Relaxed point defects in Ag2In2Se3S (C2)

Each is one defect in a periodic cell, named by the atoms that it adds and removes. Nearby atoms may have rearranged, and its site needn't be the most stable one. Unless it was free, the lattice is the bulk crystal's, which may come from another functional.

One In vacancy (Ag16In15S8Se24), relaxed in r2SCAN+rVV10:
63
Lattice="0 -12.2629 0 -10.3072 6.1314 -5.2471 5.4501 -6.1314 -10.6156" pbc="T T T"
Se -4.775 -7.763 -15.616
Se -2.746 -9.995 -13.9
In -4.22 -3.107 -13.821
S 0.125 -13.48 -13.218
S -6.112 -10.326 -13.229
S -6.146 -4.551 -13.122
In -1.585 -6.288 -12.64
Ag -5.533 -7.052 -12.511
In -1.793 -12.027 -12.443
Se -3.23 -8.328 -12.185
Se 2.94 -10.795 -11.872
Se 2.868 -4.641 -11.804
Se -3.654 -1.505 -11.847
Ag -5.865 0.045 -11.704
Ag 0.75 -3.048 -11.577
Ag 0.938 -9.143 -11.456
Se -7.455 -7.646 -10.652
Se -1.173 -4.685 -10.632
Se 5.4 -7.632 -10.526
Se -0.95 -10.702 -10.386
Ag 3.532 -12.349 -9.764
Ag -3.19 -3.113 -9.707
Ag -3.042 -9.292 -9.56
Ag 3.443 -5.986 -9.451
Se -5.19 -4.786 -9.401
Se 1.429 -13.926 -9.304
Se -5.099 1.373 -9.348
Se 1.503 -7.746 -9.243
In -6.924 -9.192 -8.634
In -0.467 -6.17 -8.602
In -0.448 -12.376 -8.477
In -6.939 -3.091 -8.54
S -2.496 -7.485 -7.955
S -2.501 -1.432 -7.932
S -8.969 -4.346 -7.771
In -4.485 -6.095 -7.296
In 2.093 -3.212 -7.282
In 2.154 -9.321 -7.249
In -4.452 -0.021 -7.242
Se 0.192 -10.835 -6.48
Se -6.295 -7.802 -6.516
Ag -8.46 -6.377 -6.5
Se 0.085 -4.69 -6.546
Se -6.394 -1.575 -6.507
Ag -1.831 -9.175 -6.233
Ag -8.611 -0.062 -6.235
Ag -1.92 -3.038 -6.092
Se -3.805 -10.699 -5.275
Se 2.682 -7.69 -5.287
Se -3.921 -4.572 -5.255
Ag 0.98 -12.242 -4.282
Ag 0.684 -6.181 -4.345
Ag -5.932 -3.162 -4.325
Ag -5.769 3.027 -4.192
Se -1.153 -1.551 -3.986
Se -7.807 1.388 -3.986
Se -1.361 -7.779 -3.94
In -3.243 -6.133 -3.277
In -3.069 0.053 -3.284
S 1.374 -4.403 -2.693
S -5.002 -1.406 -2.692
In -0.588 -3.051 -1.94
In -0.657 -9.097 -1.774

One Ag vacancy (Ag15In16S8Se24), relaxed in r2SCAN+rVV10:
63
Lattice="0 -12.2629 0 -10.3072 6.1314 -5.2471 5.4501 -6.1314 -10.6156" pbc="T T T"
Se -4.837 -7.734 -15.833
Se -2.36 -4.673 -14.565
In -4.301 -9.322 -13.833
In -4.256 -3.068 -13.796
S 0.273 -13.696 -13.221
S 0.293 -7.539 -13.219
S -6.157 -10.72 -13.015
In -1.707 -6.189 -12.563
In -1.735 -12.356 -12.541
Se 2.915 -10.833 -11.888
Se 2.934 -4.715 -11.866
Se -3.844 -1.405 -11.879
Se -3.599 -7.793 -11.839
Ag 0.879 -9.231 -11.457
Ag 0.883 -3.126 -11.469
Ag -5.62 -6.158 -11.427
Se -1.073 -10.781 -10.569
Se 5.433 -7.714 -10.612
Se -1.114 -4.623 -10.578
Se -7.357 -1.502 -10.606
Ag -3.08 -2.941 -9.894
Ag 3.512 -12.309 -9.719
Ag -3.139 -9.337 -9.639
Ag 3.525 -6.116 -9.62
Se -5.138 1.276 -9.429
Se 1.482 -13.918 -9.296
Se 1.477 -7.755 -9.299
Se -5.025 -4.656 -9.281
In -0.44 -12.326 -8.58
In -0.465 -6.186 -8.602
In -6.985 -3.078 -8.606
In -6.917 2.947 -8.608
S 4.079 -10.622 -7.963
S -2.445 -7.58 -7.968
S -8.927 -4.485 -7.895
S -2.428 -1.434 -7.948
In -4.41 -6.194 -7.295
In 2.182 -3.18 -7.303
In -4.412 -0.029 -7.33
In 2.145 -9.207 -7.234
Se 0.211 -10.815 -6.567
Se -6.332 -7.782 -6.586
Se 0.193 -4.707 -6.577
Se -6.309 -1.631 -6.547
Ag -1.834 -9.218 -6.173
Ag -1.839 -3.102 -6.184
Ag -8.357 -6.162 -6.1
Ag -8.345 -0.024 -6.138
Se 2.72 -13.854 -5.306
Se -3.79 -4.665 -5.282
Se -3.799 1.487 -5.296
Ag 0.905 -6.264 -4.473
Ag 0.776 -12.304 -4.399
Ag -5.718 -3.083 -4.378
Ag -5.758 3.037 -4.395
Se -1.232 -7.754 -3.996
Se -7.748 -4.683 -3.952
Se -1.267 -1.64 -4.005
In -3.191 -6.208 -3.28
In -3.182 -0.046 -3.291
S 1.366 -4.515 -2.689
In -0.601 -9.257 -1.978
In -0.587 -3.138 -1.988
